Relaxed structures: amorphous Hf38Al37Y25 oxynitride with 50% N

A learned potential made each cell by melting and quenching, and DFT then relaxed it at 0 K.

A cell of the glass, with its volume free (Al16Hf16N29O29Y11), relaxed in r2SCAN+rVV10:
101
Lattice="10.9384 0 0 0 10.9384 0 0 0 10.9384" pbc="T T T"
Al 0.408 6.513 0.058
Hf 4.694 10.029 0.135
Y 0.314 9.499 0.265
N 4.7 5.173 0.643
Y 7.366 1.475 0.729
O 2.55 2.915 0.805
O 1.93 6.055 0.852
N 1.081 0.724 1.034
Hf 6.856 5.005 1.027
Al 3.603 6.658 1.006
Y 8.261 8.003 0.957
O 10.447 7.585 1.238
N 9.474 2.559 1.516
O 4.056 10.209 2.031
Al 10.556 1.176 2.137
Hf 4.064 3.644 2.104
N 8.595 5.474 2.153
Al 2.102 1.687 2.255
O 1.248 8.916 2.33
O 9.664 10.585 2.34
O 6.085 3.429 2.389
O 6.285 6.635 2.61
O 3.465 7.442 2.65
Al 2.915 9.119 2.783
N 6.758 0.816 2.851
Hf 9.612 4.01 2.936
O 0.727 4.289 2.963
Y 1.483 6.272 3.05
N 3.543 1.995 3.329
N 8.327 8.599 3.331
O 3.417 4.967 3.351
Hf 10.433 8.846 3.435
N 0.726 1.697 3.632
Al 6.837 2.47 3.721
Hf 7.936 6.656 3.755
Hf 8.032 10.591 3.82
Y 4.739 0.262 3.95
O 10.349 6.899 4.089
O 8.146 3.512 4.22
Y 4.782 6.44 4.23
Al 0.91 3.376 4.497
N 2.894 9.715 4.486
Hf 1.557 0.311 5.03
N 10.836 10.001 5.018
N 8.736 0.991 5.138
O 10.503 4.487 5.193
O 5.973 2.114 5.258
N 6.864 6.081 5.373
N 1.797 6.643 5.483
O 6.322 10.341 5.545
Al 10.881 6.34 5.715
O 2.071 3.612 5.787
Al 2.561 8.387 5.792
O 4.302 5.078 6.125
Al 10.05 0.286 6.199
Y 4.199 2.825 6.257
Y 8.422 4.375 6.251
N 4.337 7.935 6.277
O 3.367 0.737 6.379
Al 2.554 5.257 6.42
Hf 7.377 1.007 6.601
N 0.605 1.314 6.774
Hf 5.692 6.444 7.13
N 9.98 7.057 7.105
Hf 5.186 9.584 7.138
N 1.734 9.235 7.245
O 7.753 2.692 7.537
N 9.088 10.769 7.708
O 9.976 4.297 7.836
Hf 0.626 3.176 7.895
Hf 2.142 0.153 8.038
O 7.151 5.165 8.022
O 2.035 4.731 8.065
Hf 10.691 8.639 8.122
O 6.303 0.238 8.207
N 6.389 8.276 8.164
N 5.069 2.893 8.468
Al 6.823 3.554 8.802
N 4.451 6.171 8.783
Y 2.879 7.872 8.845
Y 8.99 6.111 8.997
N 3.934 10.424 8.968
Al 9.943 0.775 9.146
Al 4.985 1.15 9.086
O 2.285 2.095 9.095
Hf 7.758 9.735 9.183
O 0.486 10.661 9.286
Y 3.631 4.253 9.638
N 10.689 2.412 9.708
N 0.881 7.723 9.676
N 9.244 8.502 9.712
Hf 5.705 7.33 10.012
O 8.68 0.361 10.33
N 7.634 3.536 10.494
Al 1.347 1.958 10.633
O 10.302 5.137 10.597
N 7.359 6.446 10.661
O 5.311 1.114 10.818
Al 9.547 3.481 10.758
N 3.918 8.12 10.875
N 6.552 9.291 10.877

A cell of the glass, with its volume free (Al16Hf16N29O29Y11), relaxed in r2SCAN+rVV10:
101
Lattice="10.9482 0 0 0 10.9482 0 0 0 10.9482" pbc="T T T"
N 4.647 4.95 0.316
O 10.079 6.026 0.335
Al 10.488 2.111 0.36
Hf 2.984 3.782 0.368
O 7.322 4.641 0.647
N 4.153 7.785 0.632
N 1.737 5.404 0.653
O 3.06 10.517 0.672
N 5.873 1.88 0.833
O 8.153 7.718 1.046
Hf 10.391 8.023 1.25
Y 7.808 10.553 1.313
Al 5.926 5.135 1.629
Hf 7.639 2.772 1.703
Hf 2.772 6.797 1.767
Al 5.298 8.157 1.983
N 10.541 2.628 2.05
Y 10.733 4.904 2.226
N 1.316 8.112 2.242
O 9.496 9.481 2.215
N 2.712 2.977 2.272
O 6.13 6.647 2.494
Hf 2.573 9.835 2.536
N 6.357 9.458 2.732
Al 1.165 2.011 2.777
O 1.267 0.275 2.859
Y 4.714 2.03 2.94
O 5.969 3.884 2.861
N 7.943 1.206 3.024
N 9.828 6.888 3.236
Hf 7.924 7.975 3.167
O 3.955 8.331 3.167
N 8.707 4.099 3.477
O 3.444 5.852 3.544
O 4.013 0.052 3.613
Al 2.684 4.221 3.754
Hf 9.545 2.318 3.946
O 1.015 4.68 4.084
Al 5.312 9.94 4.257
Al 7.858 0.139 4.643
N 0.642 2.151 4.566
O 2.07 9.377 4.59
O 3.905 3.361 4.706
Y 5.577 5.265 4.708
Hf 9.128 5.638 4.728
Y 10.907 8.535 4.653
N 8.503 9.354 4.739
N 7.411 6.703 4.951
Hf 3.201 7.745 5.009
O 6.206 0.141 5.385
Y 1.872 0.49 5.387
O 4.948 8.783 5.555
N 8.715 1.429 5.663
O 1.448 6.988 5.731
Al 8.02 8.147 6.008
Hf 0.675 3.611 6.072
O 4.305 6.431 6.221
O 5.952 4.038 6.443
N 9.761 4.481 6.375
O 9.65 7.414 6.372
O 0.24 10.067 6.359
N 3.709 0.73 6.742
Y 7.826 3.158 6.912
Hf 10.013 0.661 7.012
Y 4.078 3.003 6.972
N 2.31 4.326 7.023
Al 5.516 0.344 7.095
N 0.749 1.865 7.234
O 2.993 8.493 7.16
O 7.027 8.522 7.418
Hf 2.257 6.244 7.48
Hf 5.06 7.871 7.544
Al 3.179 10.181 7.737
Hf 9.671 6.007 7.884
O 9.086 2.043 8.32
O 4.894 9.88 8.264
N 6.317 1.55 8.358
N 9.162 10.385 8.429
Y 10.938 8.914 8.467
N 0.579 6.299 8.683
O 3.802 6.655 8.789
Al 7.899 9.11 8.947
N 1.915 10.629 8.916
N 8.347 4.732 8.976
Hf 1.607 1.836 9.058
N 8.999 7.608 9.132
Al 7.983 0.79 9.27
Al 9.318 3.292 9.527
N 3.481 2.651 9.595
O 6.209 6.967 9.57
Y 5.948 3.296 9.99
N 0.169 3.441 10.05
N 7.058 10.27 10.167
Y 4.958 0.188 10.303
Al 0.473 5.315 10.26
Al 4.643 6.595 10.318
Hf 8.008 6.4 10.417
O 0.373 9.061 10.697
Al 1.569 10.366 10.658
O 0.747 0.968 10.839
N 8.635 2.007 10.842

A cell of the glass, with its volume free (Al15Hf17N29O28Y10), relaxed in r2SCAN+rVV10:
99
Lattice="10.9326 0 0 0 10.9326 0 0 0 10.9326" pbc="T T T"
Y 9.108 7.675 0.156
Y 4.314 9.771 0.248
O 3.605 0.799 0.414
O 0.837 3.541 0.368
O 6.225 0.049 0.56
Hf 8.105 4.528 0.746
O 0.784 0.869 0.951
Hf 5.089 2.114 1.103
N 7.445 6.553 1.115
O 1.894 6.819 1.39
O 5.039 7.945 1.381
O 6.13 3.952 1.529
N 10.402 9.125 1.507
Hf 10.049 2.154 1.605
N 3.26 2.864 1.646
Hf 2.486 4.754 1.561
N 8.58 0.68 1.764
Al 6.894 0.01 2.182
N 9.26 3.987 2.3
Hf 3.431 7.627 2.53
Al 6.756 7.559 2.527
Al 9.199 10.039 2.552
N 3.968 5.559 2.704
Y 2.101 1.108 2.829
O 5.703 1.176 2.817
N 2.384 9.49 2.808
Al 5.625 4.827 3.036
N 7.394 9.321 2.952
O 1.487 4.499 3.33
N 0.128 1.977 3.402
Hf 0.465 8.618 3.413
Hf 10.489 4.82 3.624
O 10.603 6.8 3.553
N 6.48 6.248 3.835
O 4.512 8.249 4.128
N 9.86 9.961 4.331
O 5.334 3.694 4.411
Y 3.109 4.202 4.748
N 3.255 1.408 4.806
Hf 5.27 1.65 4.87
Y 3.359 9.904 4.943
Hf 9.867 1.882 4.982
Al 5.073 6.851 4.984
Hf 7.652 10.053 5.065
O 5.581 10.544 5.219
N 7.825 1.214 5.256
N 9.837 3.975 5.38
O 3.283 6.313 5.429
N 1.355 8.865 5.434
Y 7.507 5.251 5.751
Al 10.928 10.068 5.913
Al 2.008 7.313 6.358
N 0.039 0.991 6.49
N 5.906 6.746 6.549
O 1.987 3.68 6.616
N 0.448 6.456 6.775
Al 7.343 1.924 6.899
N 7.399 9.224 6.895
N 5.333 1.864 6.999
Hf 0.188 4.483 6.961
Y 2.409 1.528 7.167
O 3.27 10.42 7.191
N 7.232 3.673 7.337
O 10.056 9.426 7.319
Y 5.654 10.605 7.531
N 8.5 6.188 7.6
Al 4.596 6.651 7.793
Al 7.085 7.536 7.851
Hf 10.049 7.482 7.859
N 2.987 7.536 7.953
O 4.314 4.904 8.096
N 7.863 0.801 8.28
Al 8.565 9.939 8.316
N 9.955 3.536 8.409
Hf 10.207 1.392 8.455
Hf 5.565 3.299 8.512
Al 8.307 4.573 8.537
Al 3.127 9.276 8.55
Al 2.868 4.5 9.007
O 3.299 2.796 9.141
O 1.174 4.956 9.069
O 5.736 7.169 9.086
N 1.118 1.059 9.169
O 8.222 8.354 9.153
O 4.767 9.658 9.165
O 10.82 7.889 9.685
O 6.945 4.665 9.78
N 9.558 10.711 9.833
Al 10.676 4.152 10.012
Y 1.825 7.099 10.081
O 5.978 2.205 10.175
N 2.251 9.294 10.194
Hf 7.896 1.029 10.489
O 9.594 5.475 10.518
O 3.348 5.3 10.564
Hf 2.122 1.971 10.662
N 8.987 2.715 10.739
Hf 0.393 10.118 10.761
Y 5.549 6.102 10.879

A cell of the glass, with its volume free (Al16Hf16N29O29Y11), relaxed in r2SCAN+rVV10:
101
Lattice="10.9587 0 0 0 10.9587 0 0 0 10.9587" pbc="T T T"
Y 2.171 5.61 0.006
Al 1.022 8.835 0.092
N 4.209 10.692 0.107
O 8.394 9.869 0.248
N 9.27 5.984 0.329
Hf 10.12 4.138 0.637
O 2.653 8.444 0.748
Y 0.977 1.303 0.832
Y 5.003 3.818 0.769
N 6.337 7.995 0.757
Y 8.287 0.967 1.016
O 1.054 3.493 1.103
O 10.881 8.855 1.538
Al 10.342 7.044 1.554
Al 3.99 0.414 1.77
N 6.721 5.262 1.822
N 1.014 6.334 1.878
Hf 7.813 8.692 1.935
O 4.697 2.057 1.984
N 2.286 0.475 2.389
O 10.183 1.163 2.399
Y 5.052 6.717 2.435
O 3.669 4.84 2.477
N 9.781 4.109 2.714
N 9.006 7.261 2.798
O 7.687 2.223 2.865
Y 1.828 8.455 2.866
O 8.135 10.416 2.87
O 5.26 10.8 2.918
Y 1.193 4.506 3.025
Hf 8.228 5.44 3.154
Hf 5.904 1.725 3.535
Al 9.34 2.476 3.516
O 3.925 8.36 3.457
O 6.7 8.169 3.63
Hf 9.99 10.395 3.74
Al 1.803 0.693 4.108
Al 3.972 4.569 4.251
N 0.945 10.055 4.523
O 5.03 3.169 4.558
Hf 5.588 9.63 4.568
O 0.704 2.054 4.693
N 4.749 6.104 4.849
O 9.301 0.843 4.943
N 2.298 4.378 4.975
Al 7.99 7.898 5.047
N 1.713 7.318 5.128
Al 3.595 7.53 5.062
O 9.628 8.771 5.082
O 9.205 3.261 5.198
O 6.063 0.66 5.297
N 7.79 6 5.274
O 2.894 1.268 5.494
Al 0.412 8.601 5.687
Al 10.338 2.043 5.918
Al 1.987 2.86 5.896
N 4.187 9.058 5.942
Al 6.056 5.747 6.134
N 6.994 9.115 6.083
Hf 9.188 4.909 6.428
Hf 1.46 5.701 6.397
Y 5.008 2.241 6.67
Y 7.946 0.115 6.794
O 0.366 3.544 6.773
Y 2.764 10.41 6.812
O 5.827 4.183 7.021
N 10.536 6.311 7.021
O 2.992 3.253 7.366
N 0.889 9.227 7.374
N 10.187 1.206 7.539
Hf 5.501 8.621 7.543
N 5.784 6.747 7.66
O 2.503 6.336 7.967
N 6.723 1.544 8.085
N 8.903 4.295 8.303
N 3.718 0.853 8.516
Al 1.858 7.962 8.478
O 8.928 9.858 8.491
Hf 10.775 10.488 8.561
Hf 10.638 2.959 8.737
Y 4.517 5.224 8.662
N 3.398 8.952 8.836
Al 2.89 2.509 8.995
Hf 10.029 6.35 9.185
Hf 7.542 3.019 9.254
N 6.165 9.585 9.276
O 8.235 7.381 9.448
O 1.266 2.059 9.505
Hf 5.547 0.536 9.603
Al 7.875 9.092 9.69
O 0.265 4.712 9.799
N 0.641 7.521 9.826
Al 2.908 10.565 9.757
O 6.424 4.52 9.958
N 3.523 3.724 10.141
N 1.093 10.48 10.233
N 9.356 2.512 10.485
Hf 4.504 8.444 10.652
O 6.588 1.841 10.83
N 4.428 6.365 10.816
Hf 7.097 6.216 10.917

A cell of the glass, with its volume free (Al16Hf16N28O29Y10), relaxed in r2SCAN+rVV10:
99
Lattice="10.8373 0 0 0 10.8373 0 0 0 10.8373" pbc="T T T"
N 5.308 6.737 0.031
N 10.127 9.33 0.023
Al 6.905 10.048 0.214
Al 2.809 3.617 0.338
Y 4.191 0.45 0.615
O 8.136 0.278 0.719
O 8.762 2.887 0.675
Al 6.795 7.571 0.72
Y 1.394 8.629 0.721
N 1.145 3.136 1.074
Al 5.383 3.322 1.094
Hf 8.198 4.942 1.113
O 2.799 6.706 1.512
O 6.145 9.107 1.513
O 3.892 4.273 1.633
O 5.847 1.639 1.688
O 10.217 5.155 1.713
Hf 1.496 1.246 1.778
N 8.085 6.921 1.784
Hf 9.429 9.532 1.924
O 10.501 0.499 2.036
O 3.148 9.519 2.142
Hf 7.794 1.765 2.191
O 6.663 3.959 2.305
Y 4.586 7.892 2.488
N 0.118 8.456 2.728
O 3.277 1.241 2.767
Al 3.232 5.524 2.869
Hf 0.222 3.772 3.013
N 8.32 0.008 3.265
O 4.964 5.906 3.312
N 9.203 2.833 3.419
Y 9.372 6.722 3.667
O 0.952 1.911 3.8
N 2.035 4.488 3.757
Al 6.125 4.739 3.884
Hf 3.526 10.434 4.036
Al 1.362 8.256 4.073
N 2.743 7.008 4.233
Hf 9.917 1.02 4.274
O 4.985 9.012 4.396
O 7.703 5.279 4.534
Y 3.058 2.784 4.767
O 10.404 4.922 4.758
O 8.234 7.973 5.006
Y 7.305 9.88 4.993
N 5.358 3.585 5.228
N 1.998 9.657 5.16
O 0.248 7.384 5.275
N 7.737 1.644 5.38
Hf 8.638 3.527 5.38
Hf 1.465 5.579 5.434
N 4.059 0.797 5.579
Hf 3.953 7.567 5.837
N 9.713 10.378 5.796
Hf 5.818 1.694 6.128
O 5.542 6.384 6.086
N 10.091 2.37 6.256
N 2.201 3.981 6.616
Hf 10.78 8.897 6.572
Al 5.712 4.689 6.713
Y 7.795 6.676 6.68
Al 2.823 10.337 6.793
Hf 8.905 0.841 7.123
N 6.944 10.702 7.143
N 2.534 6.643 7.18
O 4.116 9.123 7.16
N 7.603 4.393 7.253
Y 0.88 2.557 7.696
O 9.455 7.902 7.766
O 2.339 0.859 7.853
Al 2.955 5.012 8.017
N 1.388 9.255 7.98
O 5.587 2.077 8.092
N 4.754 4.746 8.296
O 6.631 6.935 8.46
O 10.588 0.664 8.56
Al 1.853 7.609 8.637
Al 6.532 0.698 8.698
O 8.104 1.624 9.021
Y 5.254 8.584 8.952
Al 1.346 10.744 9.025
Hf 8.313 3.763 9.101
Al 5.067 3.225 9.286
O 10.447 3.477 9.281
Al 5.939 5.669 9.476
Hf 9.462 7.679 9.776
O 3.157 7.925 9.841
N 2.437 4.949 9.918
N 0.571 6.957 9.918
N 5.63 10.593 9.93
N 8.974 5.545 10.094
N 6.533 4.056 10.306
O 7.512 8.571 10.27
Y 9.89 1.129 10.577
N 4.13 2.508 10.631
Hf 0.241 4.988 10.565
Al 3.467 6.376 10.742
N 1.761 0.182 10.83

A cell of the glass, with its volume free (Al16Hf16N29O29Y11), relaxed in r2SCAN+rVV10:
101
Lattice="10.9859 0 0 0 10.9859 0 0 0 10.9859" pbc="T T T"
O 3.528 9.641 0.026
Hf 5.649 9.783 0.053
Hf 3.83 7.461 0.242
O 7.17 2.902 0.302
N 10.327 10.133 0.395
O 4.184 5.313 0.487
O 7.595 9.518 0.682
Y 1.556 9.791 0.918
Y 1.818 2.603 1.083
N 9.791 7.027 1.121
N 1.897 7.468 1.118
Al 8.569 2.334 1.226
O 5.382 0.352 1.403
N 5.183 8.123 1.604
O 3.966 2.661 1.853
O 6.76 5.473 1.867
Al 9.546 10.423 2.007
Y 7.36 7.66 2.093
O 8.431 0.807 2.167
O 2.631 0.195 2.393
Hf 4.588 4.687 2.485
Al 4.234 0.985 2.599
N 9.13 3.356 2.622
Al 1.943 6.98 2.922
Al 10.058 7.385 2.915
O 0.985 2.342 3.01
O 9.054 9.014 3.038
N 2.592 5.091 3.071
N 10.791 10.974 3.336
Al 4.837 7.83 3.397
O 5.997 3.531 3.546
Hf 7.801 4.566 3.466
Al 1.468 0.679 3.624
O 5.076 6.08 3.848
N 8.927 6.259 3.799
N 0.546 7.966 3.827
Hf 9.831 1.848 3.899
Y 6.935 10.851 3.99
N 3.173 7.803 4.102
N 5.027 1.014 4.228
N 6.317 8.53 4.319
Hf 2.014 3.421 4.531
Al 10.555 9.519 4.502
Al 5.312 2.714 4.969
N 2.366 1.313 5.061
N 8.389 1.073 5.172
Hf 3.38 5.92 5.232
Al 1.991 8.59 5.26
N 3.93 3.897 5.379
N 10.97 2.64 5.465
O 8.1 4.155 5.457
O 1.484 5.077 5.543
Y 8.28 7.381 5.604
O 0.974 10.02 5.643
Y 10.333 4.835 5.723
N 9.388 9.241 5.911
Hf 3.959 0.321 6.016
Hf 5.459 8.553 6.197
O 3.506 9.362 6.244
N 5.963 10.564 6.564
Hf 1.038 1.265 6.716
Hf 8.112 2.411 6.658
O 1.68 7.557 6.71
N 5.988 2.454 6.77
N 4.476 6.64 6.846
O 9.552 6.351 7.076
Hf 8.03 10.073 7.165
N 7.063 8.16 7.374
Y 5.185 4.465 7.534
N 3.052 0.954 7.729
Y 0.097 8.912 7.687
O 9.457 3.691 7.761
O 10.929 0.171 7.98
Al 6.075 0.895 7.954
Hf 3.188 7.747 8.139
N 7.932 0.976 8.203
O 1.123 2.83 8.165
Al 8.774 5.317 8.255
N 6.95 5.346 8.648
O 2.251 9.42 8.799
O 9.057 9.441 8.842
Al 2.622 2.26 8.93
Al 6.502 7.217 8.878
O 3.836 3.608 9.237
Al 3.289 10.802 9.412
N 5.261 0.29 9.54
Hf 10.734 3.586 9.547
O 2.61 6.411 9.523
N 4.922 8.043 9.498
Y 9.619 0.474 9.625
O 10.976 7.813 9.672
N 9.748 5.271 9.855
Al 2.991 4.851 10.215
O 7.498 7.31 10.409
N 2.541 1.252 10.472
Hf 9.227 8.48 10.634
N 1.311 4.331 10.716
Y 5.176 2.052 10.927
O 9.899 2.324 10.906
Y 7.729 5.131 10.893
Hf 0.39 6.377 10.947
